Relaxed crystal structures

Ni31Si12 (P321), relaxed in r2SCAN:
{"group": "P321", "cell": {"a": 6.596, "c": 12.156}, "sites": [["Ni", "1a", 0, 0, 0], ["Ni", "2c", 0, 0, 0.4028], ["Ni", "2d", "1/3", "2/3", 0.0669], ["Ni", "2d", "1/3", "2/3", 0.573], ["Ni", "6g", 0.0335, 0.3577, 0.1949], ["Ni", "6g", 0.0364, 0.7022, 0.6979], ["Ni", "6g", 0.0604, 0.6921, 0.9036], ["Ni", "6g", 0.0792, 0.4127, 0.4047], ["Si", "2c", 0, 0, 0.207], ["Si", "2d", "1/3", "2/3", 0.2734], ["Si", "2d", "1/3", "2/3", 0.7748], ["Si", "3e", 0.3509, 0, 0], ["Si", "3f", 0.682, 0, 0.5]]}

Ni31Si12 (P321), relaxed in PBEsol:
{"group": "P321", "cell": {"a": 6.591, "c": 12.123}, "sites": [["Ni", "1a", 0, 0, 0], ["Ni", "2c", 0, 0, 0.4026], ["Ni", "2d", "1/3", "2/3", 0.067], ["Ni", "2d", "1/3", "2/3", 0.5724], ["Ni", "6g", 0.0336, 0.358, 0.1951], ["Ni", "6g", 0.0367, 0.7022, 0.6977], ["Ni", "6g", 0.0592, 0.6922, 0.9033], ["Ni", "6g", 0.0763, 0.4097, 0.4042], ["Si", "2c", 0, 0, 0.2065], ["Si", "2d", "1/3", "2/3", 0.2744], ["Si", "2d", "1/3", "2/3", 0.7759], ["Si", "3e", 0.351, 0, 0], ["Si", "3f", 0.6817, 0, 0.5]]}
